Relaxed surfaces of CsBe6Si9P15 (C2/m)

Miller indices refer to the conventional cell with roughly a = 86.6 Å, b = 3.6 Å, c = 7.2 Å, beta = 92.4°. A slab's termination, or an adsorbate's site, needn't be the most stable one. Unless it was free, the lattice is the bulk crystal's, which may come from another functional.

A (71-2) slab (60 Be, 10 Cs, 150 P and 90 Si atoms), relaxed in r2SCAN+rVV10 with the first 112 atoms held:
310
Lattice="10.2286 0 0 0.1152 43.7392 0 0 0 28.8487" pbc="T T F"
P 3.313 5.833 12.204
P 8.427 5.832 12.204
P 7.144 27.425 12.191
Si 4.608 12.403 12.329
Si 9.725 12.404 12.332
P 2.162 27.447 12.319
P 3.283 18.985 12.389
Si 0.836 34.029 12.379
Si 5.948 34.028 12.377
P 8.529 19.008 12.518
P 2.132 40.599 12.505
P 7.246 40.6 12.505
P 0.756 3.505 12.619
P 5.87 3.505 12.619
Cs 4.653 24.776 12.729
P 9.766 24.942 12.699
Be 2.052 9.894 12.778
Be 7.167 9.897 12.778
Be 3.392 31.516 12.826
Be 8.507 31.529 12.823
P 0.792 16.322 12.93
P 5.906 16.295 12.935
P 4.689 37.919 12.983
P 9.803 37.919 12.983
Si 3.313 0.766 13.107
Si 8.427 0.766 13.107
Si 4.61 7.39 13.225
Si 9.724 7.39 13.224
P 3.347 13.976 13.347
Si 0.824 29.013 13.261
Si 5.961 29.017 13.283
P 8.465 13.977 13.351
P 2.132 35.587 13.399
P 7.246 35.583 13.399
Si 4.646 20.411 13.5
Be 0.871 41.999 13.554
Be 5.985 42 13.554
Be 2.052 4.882 13.672
Be 7.167 4.882 13.672
Si 8.507 26.471 13.725
P 0.792 11.294 13.827
P 5.906 11.298 13.826
Si 7.191 17.864 13.943
P 4.687 32.904 13.875
P 9.805 32.905 13.879
Si 2.1 17.869 13.965
Si 3.428 39.491 14.001
Si 8.542 39.491 14.001
Si 4.61 2.376 14.118
Si 9.724 2.376 14.119
P 3.349 8.962 14.243
P 8.463 8.962 14.242
P 2.132 30.559 14.295
P 7.246 30.587 14.29
Be 4.646 15.352 14.402
Be 9.76 15.365 14.4
Be 0.871 36.987 14.448
Be 5.985 36.984 14.448
P 3.386 21.939 14.527
Cs 8.499 22.105 14.496
P 2.168 43.376 14.607
P 7.282 43.376 14.607
P 0.792 6.282 14.721
P 5.906 6.281 14.721
P 4.623 27.873 14.708
Si 2.087 12.852 14.846
Si 7.204 12.853 14.849
P 9.869 27.896 14.836
P 0.762 19.434 14.907
Si 3.427 34.477 14.894
Si 8.544 34.478 14.896
P 6.008 19.457 15.035
P 4.725 41.049 15.022
P 9.839 41.048 15.022
P 3.349 3.954 15.136
P 8.463 3.954 15.136
Cs 2.132 25.225 15.247
P 7.245 25.391 15.216
Be 4.645 10.346 15.295
Be 9.76 10.343 15.295
Be 0.871 31.965 15.343
Be 5.985 31.978 15.341
P 8.499 16.771 15.448
P 3.385 16.743 15.453
P 2.168 38.368 15.5
P 7.282 38.367 15.5
Si 0.792 1.214 15.624
Si 5.906 1.215 15.624
Si 2.089 7.839 15.742
Si 7.202 7.839 15.742
Si 3.44 29.466 15.8
Si 8.531 29.461 15.778
P 0.826 14.425 15.864
P 5.944 14.426 15.868
P 4.725 36.032 15.916
P 9.839 36.036 15.916
Si 2.124 20.859 16.017
Be 3.464 42.448 16.071
Be 8.578 42.448 16.071
Be 4.645 5.33 16.189
Be 9.76 5.331 16.189
Si 5.985 26.919 16.243
P 3.385 11.746 16.344
P 8.499 11.743 16.344
P 2.166 33.353 16.392
P 7.284 33.354 16.396
Si 4.67 18.313 16.46
Si 9.807 18.317 16.482
Si 0.907 39.94 16.518
Si 6.021 39.94 16.518
Si 2.088 2.825 16.636
Si 7.203 2.825 16.636
Si 5.494 28.92 8.287
P 3.858 12.495 8.378
P 1.654 34.18 8.442
P 6.775 34.176 8.448
P 9.04 12.618 8.527
P 5.443 10.922 8.714
P 10.303 32.581 8.742
Si 3.974 0.843 8.783
Si 9.088 0.842 8.782
P 0.265 11.003 8.801
Si 7.304 17.003 8.824
P 5.187 32.604 8.767
Si 3.997 6.068 8.883
Si 9.112 6.063 8.886
Cs 3.561 20.961 9.004
Si 2.825 26.265 9.028
Si 1.327 27.985 9.047
Be 2.516 4.391 9.051
Be 7.629 4.389 9.051
Si 8.852 18.715 9.068
Be 1.607 41.099 9.101
Be 6.721 41.098 9.099
P 3.269 8.089 9.176
P 8.37 8.082 9.171
P 7.336 29.781 9.169
P 2.317 29.889 9.221
Si 1.301 16.081 9.252
Si 3.01 39.386 9.319
Si 8.125 39.386 9.317
P 8.397 20.789 9.444
Be 9.832 14.39 9.486
P 2.396 42.946 9.542
P 7.51 42.945 9.542
P 9.623 27.101 9.626
P 0.809 5.393 9.717
P 5.921 5.391 9.716
Be 4.371 14.078 9.651
P 0.743 18.275 9.75
P 4.804 27.121 9.677
Be 1.11 35.774 9.681
Be 6.227 35.78 9.675
Si 2.112 11.962 9.779
Si 7.17 11.962 9.79
P 5.774 18.425 9.848
Cs 7.53 24.26 9.841
Si 3.413 33.611 9.817
Si 8.543 33.578 9.812
P 3.289 2.754 10.036
P 8.403 2.753 10.036
P 4.911 40.274 9.998
P 10.024 40.276 10
P 2.017 24.549 10.097
Be 4.595 9.538 10.198
Be 9.667 9.523 10.21
Be 5.998 31.199 10.239
P 3.308 15.813 10.294
Be 0.884 31.232 10.261
P 8.471 15.8 10.415
P 2.19 37.557 10.406
P 7.31 37.556 10.404
Si 0.514 0.32 10.456
Si 5.628 0.319 10.457
Si 2.025 7.037 10.732
Si 7.136 7.033 10.735
Si 3.42 28.618 10.773
Si 8.436 28.678 10.774
P 0.901 13.535 10.923
P 5.977 13.566 10.886
P 4.624 35.221 10.923
P 9.733 35.205 10.925
Si 7.026 19.901 11.003
Be 3.36 41.593 11.012
Be 8.474 41.595 11.014
Be 4.534 4.318 11.118
Be 9.649 4.318 11.119
Si 0.736 26.045 11.197
P 3.295 10.815 11.348
P 8.391 10.83 11.348
Si 4.587 17.372 11.418
Si 9.693 17.371 11.45
P 2.196 32.488 11.401
P 7.296 32.473 11.391
Si 0.864 39.009 11.532
Si 5.981 39.008 11.53
Si 1.89 1.873 11.557
Si 7.005 1.873 11.557
P 0.717 8.572 11.713
P 5.836 8.57 11.717
P 9.826 30.185 11.739
Cs 0.871 21.588 11.816
P 4.735 30.19 11.778
Be 2.096 14.931 11.927
Be 7.199 14.931 11.915
P 5.848 21.518 11.973
Be 3.398 36.579 11.956
Be 8.514 36.573 11.956
P 4.705 42.903 12.116
P 9.821 42.905 12.116
P 4.689 31.09 16.719
P 0.82 9.39 16.833
P 5.904 9.365 16.825
P 9.84 30.986 16.847
Be 2.144 15.772 16.863
Be 7.202 15.839 16.93
Be 8.56 37.39 16.94
P 2.071 28.232 17.013
Be 3.431 37.371 16.965
P 4.667 0.101 17.186
P 9.783 0.101 17.19
P 3.32 6.72 17.196
P 8.45 6.759 17.217
P 8.429 19.887 17.185
Si 9.795 13.296 17.321
Si 4.603 13.351 17.311
P 0.96 22.341 17.27
Cs 5.521 22.722 17.264
P 7.274 28.416 17.388
Si 0.908 34.954 17.393
Si 6.009 34.953 17.386
P 2.261 41.504 17.501
P 7.368 41.509 17.501
P 0.93 4.388 17.645
P 6.049 4.389 17.646
P 3.418 19.826 17.616
P 0.859 17.106 17.834
Be 3.469 32.438 17.82
Be 7.297 10.734 17.869
Be 2.195 10.757 17.893
P 6.019 17.297 18.044
P 4.848 26.081 18.04
Be 8.51 32.324 17.95
P 4.67 38.757 17.97
P 9.775 38.774 17.965
Cs 9.357 25.353 18.124
Si 3.419 1.713 18.197
Si 8.533 1.714 18.2
Si 0.969 29.751 18.198
Si 4.529 8.242 18.313
Si 9.668 8.309 18.321
Si 5.925 30.107 18.287
P 8.479 14.859 18.389
P 3.436 14.892 18.485
Si 9.861 21.013 18.464
P 2.183 36.432 18.514
P 7.348 36.431 18.475
Be 2.113 5.816 18.732
Be 7.214 5.832 18.725
Si 3.43 27.676 18.676
Be 0.98 42.783 18.652
Be 6.084 42.78 18.654
P 0.919 12.322 18.883
P 5.894 12.319 18.854
Si 7.543 18.804 18.91
P 10.035 33.696 18.916
P 4.792 33.809 18.879
Si 2.116 18.505 19.035
Si 3.486 40.383 19.077
Si 8.597 40.394 19.074
Si 4.819 3.378 19.207
Si 9.949 3.366 19.218
Be 4.364 16.659 19.24
Be 1.136 38.189 19.207
Be 6.27 38.186 19.214
Be 9.936 16.198 19.345
P 2.496 31.058 19.265
P 3.202 9.594 19.484
P 8.385 9.726 19.468
Be 4.77 10.773 19.536
Si 1.44 14.509 19.45
P 7.413 31.215 19.497
Si 7.817 13.076 19.571
Si 8.129 34.625 19.643
P 2.188 0.57 19.683
P 7.291 0.57 19.679
P 0.388 6.73 19.686
P 5.507 6.729 19.708
Be 9.394 11.47 19.735
P 8.326 22.042 19.84
P 4.153 29.59 19.793
Be 1.696 32.992 19.791
Be 6.532 33.027 19.773
P 9.008 5.296 19.927
P 0.297 28.414 19.922
Si 3.027 34.797 19.889
P 3.889 5.286 19.966
P 0.408 19.643 20.124
P 6.859 20.617 20.135
P 0.152 41.395 20.115
P 5.263 41.39 20.124
P 1.852 27.068 20.22
P 9.113 18.021 20.386
P 1.706 39.801 20.429
P 6.828 39.801 20.433
P 3.163 17.53 20.645
Si 0.58 1.659 20.693
Si 5.685 1.666 20.676
Cs 7.08 28.036 21.079
Cs 3.465 20.906 21.478

A (71-2) slab (60 Be, 10 Cs, 150 P and 90 Si atoms), relaxed in r2SCAN+rVV10 with the first 112 atoms held:
310
Lattice="10.2286 0 0 0.1152 43.7392 0 0 0 28.8487" pbc="T T F"
P 3.313 5.833 12.204
P 8.427 5.832 12.204
P 7.144 27.425 12.191
Si 4.608 12.403 12.329
Si 9.725 12.404 12.332
P 2.162 27.447 12.319
P 3.283 18.985 12.389
Si 0.836 34.029 12.379
Si 5.948 34.028 12.377
P 8.529 19.008 12.518
P 2.132 40.599 12.505
P 7.246 40.6 12.505
P 0.756 3.505 12.619
P 5.87 3.505 12.619
Cs 4.653 24.776 12.729
P 9.766 24.942 12.699
Be 2.052 9.894 12.778
Be 7.167 9.897 12.778
Be 3.392 31.516 12.826
Be 8.507 31.529 12.823
P 0.792 16.322 12.93
P 5.906 16.295 12.935
P 4.689 37.919 12.983
P 9.803 37.919 12.983
Si 3.313 0.766 13.107
Si 8.427 0.766 13.107
Si 4.61 7.39 13.225
Si 9.724 7.39 13.224
P 3.347 13.976 13.347
Si 0.824 29.013 13.261
Si 5.961 29.017 13.283
P 8.465 13.977 13.351
P 2.132 35.587 13.399
P 7.246 35.583 13.399
Si 4.646 20.411 13.5
Be 0.871 41.999 13.554
Be 5.985 42 13.554
Be 2.052 4.882 13.672
Be 7.167 4.882 13.672
Si 8.507 26.471 13.725
P 0.792 11.294 13.827
P 5.906 11.298 13.826
Si 7.191 17.864 13.943
P 4.687 32.904 13.875
P 9.805 32.905 13.879
Si 2.1 17.869 13.965
Si 3.428 39.491 14.001
Si 8.542 39.491 14.001
Si 4.61 2.376 14.118
Si 9.724 2.376 14.119
P 3.349 8.962 14.243
P 8.463 8.962 14.242
P 2.132 30.559 14.295
P 7.246 30.587 14.29
Be 4.646 15.352 14.402
Be 9.76 15.365 14.4
Be 0.871 36.987 14.448
Be 5.985 36.984 14.448
P 3.386 21.939 14.527
Cs 8.499 22.105 14.496
P 2.168 43.376 14.607
P 7.282 43.376 14.607
P 0.792 6.282 14.721
P 5.906 6.281 14.721
P 4.623 27.873 14.708
Si 2.087 12.852 14.846
Si 7.204 12.853 14.849
P 9.869 27.896 14.836
P 0.762 19.434 14.907
Si 3.427 34.477 14.894
Si 8.544 34.478 14.896
P 6.008 19.457 15.035
P 4.725 41.049 15.022
P 9.839 41.048 15.022
P 3.349 3.954 15.136
P 8.463 3.954 15.136
Cs 2.132 25.225 15.247
P 7.245 25.391 15.216
Be 4.645 10.346 15.295
Be 9.76 10.343 15.295
Be 0.871 31.965 15.343
Be 5.985 31.978 15.341
P 8.499 16.771 15.448
P 3.385 16.743 15.453
P 2.168 38.368 15.5
P 7.282 38.367 15.5
Si 0.792 1.214 15.624
Si 5.906 1.215 15.624
Si 2.089 7.839 15.742
Si 7.202 7.839 15.742
Si 3.44 29.466 15.8
Si 8.531 29.461 15.778
P 0.826 14.425 15.864
P 5.944 14.426 15.868
P 4.725 36.032 15.916
P 9.839 36.036 15.916
Si 2.124 20.859 16.017
Be 3.464 42.448 16.071
Be 8.578 42.448 16.071
Be 4.645 5.33 16.189
Be 9.76 5.331 16.189
Si 5.985 26.919 16.243
P 3.385 11.746 16.344
P 8.499 11.743 16.344
P 2.166 33.353 16.392
P 7.284 33.354 16.396
Si 4.67 18.313 16.46
Si 9.807 18.317 16.482
Si 0.907 39.94 16.518
Si 6.021 39.94 16.518
Si 2.088 2.825 16.636
Si 7.203 2.825 16.636
Si 5.498 28.889 8.277
P 3.858 12.496 8.375
P 9.045 12.619 8.537
P 1.65 34.184 8.453
P 6.77 34.18 8.456
P 5.44 10.921 8.711
Si 3.969 0.832 8.791
Si 9.083 0.832 8.79
P 0.26 11.006 8.815
Si 7.306 17.005 8.824
P 5.194 32.609 8.788
P 10.312 32.588 8.764
Si 3.999 6.064 8.885
Si 9.114 6.057 8.889
Cs 3.567 20.977 9.011
Si 2.823 26.257 9.015
Si 1.332 27.978 9.036
Be 2.519 4.386 9.053
Be 7.631 4.384 9.052
Si 8.852 18.718 9.069
Be 1.604 41.085 9.098
Be 6.717 41.085 9.097
P 3.27 8.085 9.174
P 8.369 8.076 9.168
P 7.333 29.766 9.165
P 2.321 29.884 9.215
Si 1.302 16.087 9.259
Si 3.013 39.37 9.279
Si 8.129 39.372 9.28
P 8.398 20.791 9.444
Be 9.839 14.399 9.484
P 2.391 42.937 9.543
P 7.505 42.936 9.543
Be 4.371 14.078 9.65
P 9.628 27.099 9.628
P 0.812 5.39 9.717
P 5.923 5.388 9.717
P 4.802 27.109 9.682
Be 1.106 35.787 9.684
Be 6.225 35.793 9.679
Si 2.117 11.968 9.78
Si 7.165 11.958 9.79
P 0.744 18.28 9.753
P 5.773 18.427 9.847
Cs 7.532 24.263 9.844
Si 3.413 33.615 9.823
Si 8.541 33.583 9.817
P 3.29 2.748 10.037
P 8.405 2.747 10.037
P 4.903 40.271 9.999
P 10.018 40.274 10
P 2.016 24.547 10.099
Be 4.594 9.535 10.196
Be 9.661 9.513 10.211
Be 6.005 31.184 10.242
P 3.31 15.815 10.293
Be 0.894 31.214 10.264
P 8.472 15.801 10.415
P 2.188 37.559 10.404
P 7.307 37.56 10.403
Si 0.516 0.314 10.459
Si 5.63 0.314 10.46
Si 2.026 7.036 10.732
Si 7.135 7.031 10.736
Si 3.42 28.611 10.769
Si 8.438 28.674 10.774
P 0.901 13.536 10.924
P 5.977 13.566 10.884
P 4.623 35.226 10.925
P 9.731 35.21 10.927
Si 7.027 19.902 11.003
Be 3.363 41.59 11.015
Be 8.477 41.592 11.015
Be 4.534 4.318 11.118
Be 9.648 4.318 11.118
Si 0.738 26.043 11.198
P 3.296 10.814 11.347
P 8.39 10.829 11.347
Si 4.588 17.375 11.419
P 2.195 32.486 11.401
P 7.297 32.471 11.39
Si 9.693 17.372 11.452
Si 0.865 39.011 11.529
Si 5.98 39.01 11.528
Si 1.888 1.872 11.556
Si 7.002 1.872 11.557
P 0.718 8.572 11.712
P 5.836 8.57 11.716
P 9.825 30.184 11.739
Cs 0.871 21.591 11.821
P 4.731 30.185 11.777
Be 2.096 14.933 11.928
Be 7.2 14.931 11.915
P 5.848 21.518 11.973
Be 3.394 36.584 11.955
Be 8.509 36.578 11.955
P 4.704 42.904 12.118
P 9.819 42.905 12.118
P 4.691 31.092 16.719
P 0.819 9.389 16.832
P 5.904 9.365 16.824
P 9.842 30.985 16.847
Be 2.144 15.772 16.862
Be 7.203 15.84 16.931
Be 8.558 37.388 16.94
P 2.071 28.233 17.013
Be 3.43 37.371 16.962
P 4.664 0.103 17.185
P 9.781 0.103 17.188
P 3.32 6.72 17.196
P 8.45 6.758 17.216
P 8.43 19.884 17.185
Si 9.793 13.297 17.322
Si 4.604 13.351 17.314
P 0.96 22.339 17.271
Cs 5.521 22.724 17.258
P 7.273 28.416 17.387
Si 0.902 34.949 17.392
Si 6.011 34.954 17.382
P 2.259 41.505 17.504
P 7.367 41.511 17.503
P 0.929 4.391 17.642
P 6.048 4.393 17.643
P 3.417 19.827 17.612
P 0.863 17.103 17.835
Be 3.463 32.432 17.823
Be 7.296 10.733 17.868
Be 2.194 10.756 17.892
Be 8.51 32.322 17.95
P 6.02 17.297 18.043
P 4.849 26.082 18.04
P 4.669 38.754 17.97
P 9.774 38.77 17.965
Cs 9.349 25.34 18.13
Si 3.421 1.718 18.2
Si 8.535 1.72 18.204
Si 0.965 29.745 18.202
Si 4.53 8.241 18.313
Si 9.669 8.306 18.322
Si 5.925 30.104 18.287
P 8.48 14.859 18.391
P 3.43 14.892 18.484
Si 9.854 21.017 18.468
P 2.182 36.43 18.51
P 7.349 36.427 18.478
Be 2.114 5.817 18.733
Be 7.219 5.83 18.726
Si 3.426 27.673 18.678
Be 0.987 42.802 18.653
Be 6.091 42.799 18.654
P 0.916 12.321 18.882
P 5.897 12.317 18.852
Si 7.538 18.81 18.916
P 10.033 33.691 18.917
P 4.8 33.808 18.881
Si 2.116 18.512 19.034
Si 3.486 40.38 19.074
Si 8.595 40.39 19.071
Si 4.826 3.381 19.211
Si 9.954 3.371 19.221
Be 4.363 16.661 19.236
Be 1.131 38.183 19.207
Be 6.268 38.179 19.213
Be 9.933 16.201 19.344
P 2.498 31.053 19.263
P 3.202 9.595 19.481
P 8.384 9.726 19.466
Be 4.768 10.776 19.536
Si 1.437 14.502 19.455
P 7.414 31.211 19.496
Si 7.815 13.081 19.581
P 2.19 0.577 19.688
P 7.297 0.573 19.686
P 0.389 6.733 19.69
P 5.509 6.729 19.708
Be 9.391 11.472 19.735
Si 8.132 34.627 19.657
P 8.306 22.067 19.809
P 4.157 29.584 19.791
Be 1.688 32.978 19.792
Be 6.54 33.023 19.776
P 9.009 5.297 19.939
P 0.28 28.397 19.912
Si 3.022 34.78 19.859
P 3.89 5.288 19.97
P 0.404 19.639 20.122
P 6.837 20.637 20.111
P 0.159 41.389 20.099
P 5.271 41.385 20.107
P 1.843 27.055 20.211
P 9.109 18.013 20.383
P 1.703 39.797 20.426
P 6.825 39.798 20.43
P 3.199 17.573 20.643
Si 0.571 1.66 20.69
Si 5.674 1.659 20.67
Cs 7.075 28.013 21.069
Cs 3.446 20.98 21.414

A (911) slab (48 Be, 8 Cs, 120 P and 72 Si atoms), relaxed in r2SCAN+rVV10 with the first 92 atoms held:
248
Lattice="8.1204 0 0 -2.5984 45.6953 0 0 0 28.4556" pbc="T T F"
Be 0.294 3.895 12.083
P 5.861 37.548 12.078
P 0.168 40.046 12.111
Si 2.706 6.574 12.172
Cs 1.892 13.992 12.256
P 2.595 42.881 12.263
P 5.022 45.386 12.298
P 4.235 16.821 12.363
P 1.929 2.524 12.452
P 4.354 5.039 12.489
P 6.698 7.882 12.601
P 6.745 19.663 12.561
P 1.054 22.15 12.592
P 1.089 10.524 12.729
P 3.479 24.988 12.744
Si 5.951 15.399 12.756
P 5.907 27.489 12.778
Si 0.243 18.106 12.855
P 0.213 30.325 12.93
Be 2.685 20.767 12.953
Si 5.111 23.442 13.048
P 2.64 32.823 12.963
Be -0.581 26.111 13.142
Si 5.067 35.714 13.136
Si 1.846 28.78 13.236
Be -0.626 38.382 13.229
Be 4.273 31.45 13.33
Si 1.801 41.052 13.323
Si -1.42 34.118 13.423
Be 4.228 43.721 13.416
Si 1.135 0.695 13.51
Be 3.56 3.37 13.605
P 1.007 37.009 13.595
P 3.434 39.506 13.628
Si 6.002 6.031 13.703
Si 0.294 8.738 13.803
P 5.156 13.612 13.829
P -2.26 42.342 13.781
P 0.168 44.844 13.815
P 5.191 1.986 13.967
P 7.62 4.474 13.997
P -0.453 16.254 13.957
P 1.891 19.097 14.069
P 4.316 21.612 14.107
P 2.01 7.316 14.196
Cs 4.354 10.145 14.302
P -1.375 24.446 14.26
P 1.052 26.95 14.295
Si 3.539 17.562 14.386
P 3.479 29.786 14.448
Be 5.951 20.241 14.476
P 5.906 32.284 14.48
Si 0.26 22.902 14.567
Be 2.685 25.574 14.661
Si 0.213 35.175 14.653
Be 2.64 37.843 14.746
Si 5.112 28.241 14.754
Be -0.581 30.911 14.847
Si 5.067 40.513 14.84
Si 1.846 33.579 14.94
Be -0.626 43.18 14.933
Si 4.398 0.156 15.026
Be 6.826 2.817 15.118
P 4.273 36.47 15.113
P -1.42 38.968 15.146
Si 1.118 5.496 15.207
Cs 0.304 12.914 15.291
P 1.007 41.803 15.298
P 3.434 44.308 15.333
P 2.647 15.743 15.398
P 0.341 1.446 15.487
P 2.766 3.961 15.524
P 5.11 6.804 15.636
P 5.157 18.585 15.596
P -0.534 21.072 15.627
P -0.499 9.447 15.764
Si 4.363 14.321 15.791
P 1.891 23.91 15.779
P 4.319 26.411 15.813
Si 6.776 17.028 15.89
Be 1.097 19.689 15.988
P -1.375 29.247 15.965
P 1.052 31.745 15.998
Si 3.523 22.364 16.083
Be 5.951 25.033 16.177
Si 3.479 34.636 16.171
Si 0.258 27.702 16.271
Be 5.906 37.304 16.264
Be 2.685 30.372 16.365
Si 0.213 39.974 16.358
Si 5.112 33.04 16.458
Be 2.64 42.643 16.451
Cs 2.849 8.993 7.244
P 2.372 27.035 8.228
P 3.935 28.659 8.215
P -1.019 32.456 8.355
P 0.555 34.067 8.371
Si 1.711 38.73 8.615
Cs 3.401 15.253 8.912
Si 4.359 36.298 8.853
P -0.603 38.498 8.864
Si 6.175 20.364 9.022
Si 3.447 25.327 9
Be 5.704 27.829 8.954
P 1.84 41.058 9.025
Si -0.213 41.982 8.953
P 4.274 43.782 8.974
P 1.275 0.709 9.122
Be 0.572 22.836 9.058
Be -1.597 40.314 9.055
P 3.643 3.454 9.169
P 5.768 18.153 9.235
Si 0.044 30.765 9.161
Be 2.332 33.279 9.198
P 6.139 6.085 9.33
Be 3.237 45.514 9.338
Si 7.392 1.442 9.409
P 0.17 8.902 9.384
P 0.21 20.807 9.401
Si 1.921 19.163 9.487
P 2.683 23.269 9.463
Be 2.584 5.147 9.551
P 5.477 25.851 9.575
Si 4.131 6.779 9.72
P 2.654 11.562 9.654
P -0.588 28.662 9.687
Si -1.059 24.228 9.94
P 2.001 31.338 9.899
P 4.151 34.139 9.851
Be 4.406 21.739 9.953
Si -1.694 36.794 10.003
Be 1.106 27.239 10.07
Be 0.369 39.975 10.094
Si 3.509 29.686 10.19
Be 5.817 32.683 10.215
Si 3.474 42.2 10.246
Si -0.024 35.163 10.291
P 2.961 37.671 10.302
Be -2.35 44.731 10.271
Si 2.745 1.868 10.395
Si -0.931 16.867 10.363
Be 5.122 4.376 10.454
Si 7.629 7.21 10.605
P 5.044 40.573 10.571
Si 1.73 9.86 10.67
P 6.619 14.798 10.713
P -0.636 43.395 10.704
P 4.344 0.247 10.786
Cs 6.092 11.223 10.804
P 6.831 3.035 10.921
P 1.122 17.464 10.866
P 1.076 5.567 10.971
P 3.395 20.171 11.016
P 5.917 22.691 11.127
P 3.594 8.432 11.174
P 0.297 25.536 11.213
Si 5.095 18.66 11.349
P 2.662 27.981 11.331
P 5.091 30.88 11.306
Be -0.58 21.303 11.437
Si 1.895 23.971 11.55
P -0.687 33.368 11.473
Si 1.703 36.223 11.534
Be 4.334 26.595 11.604
Si -1.42 29.334 11.728
Be 4.225 38.895 11.671
Be 0.99 32.008 11.819
Si -1.454 41.612 11.807
Si 3.387 34.669 11.896
Be 0.972 44.25 11.867
Si 5.97 1.243 12.011
Si 5.064 45.306 16.527
Be 1.974 2.292 16.605
P -0.55 35.905 16.6
Si 4.427 4.93 16.711
Si 6.867 7.632 16.804
P 1.819 38.411 16.776
P 4.292 41.28 16.767
P 3.616 0.922 16.949
P 6.136 15.13 16.885
P 0.204 18.057 17.05
P -1.459 43.755 16.958
P 5.998 3.338 17.079
P 2.848 20.511 17.057
P 0.428 6.187 17.238
Si 1.771 16.539 17.319
P 5.245 23.226 17.288
P -0.567 25.858 17.365
P 1.881 28.701 17.506
Cs 2.646 8.794 17.613
P 3.509 13.101 17.557
Be 4.504 19.197 17.575
P 4.118 31.41 17.651
Si -1.23 34.085 17.745
Si 6.845 21.568 17.76
Be 1.151 24.432 17.795
Si 3.465 27.066 17.852
Be 1.033 36.628 17.863
Si 3.417 39.585 17.909
Be 6.033 29.812 17.962
Si 0.393 32.379 18.071
Be -2.285 42.025 18.056
Si 0.122 44.94 18.093
Be 5.153 1.667 18.237
P 2.771 35.185 18.234
P 4.931 37.938 18.187
Si 7.547 4.472 18.308
P -0.588 40.602 18.426
P 1.628 43.283 18.361
P 1.021 2.892 18.528
P 6.862 0.255 18.595
P 0.772 14.914 18.646
P 3.066 17.921 18.641
Be 4.049 24.23 18.588
P 3.624 5.564 18.79
P 5.96 8.242 18.779
Si 1.573 20.942 18.776
P 6.053 19.853 18.895
Si -1.153 27.444 18.867
Si 2.572 32.967 18.896
Be 4.613 35.999 18.881
Si -1.233 38.501 18.946
Cs -0.502 11.3 18.995
Si 5.752 15.416 19.048
Be -0.435 18.386 19.048
P 0.289 22.697 18.976
Be 0.372 29.075 18.973
P 2.592 25.455 19.109
P 4.964 28.218 19.1
Be 1.266 41.387 19.142
Si 3.571 43.879 19.133
Si 2.947 14.61 19.184
P -0.677 30.824 19.236
Be 0.606 1.022 19.334
Si 2.973 3.481 19.326
Si 5.703 6.203 19.459
P 4.755 13.264 19.452
P -1.769 35.16 19.693
P -0.188 36.794 19.747
P 1.572 19.054 19.899
Si 4.344 31.809 19.947
P 3.022 40.559 19.921
P 4.608 42.169 19.946
P -0.489 16.169 19.993
P 3.936 16.428 19.991
P 2.348 0.17 20.12
P 3.971 1.756 20.172
P 7.059 4.882 20.423
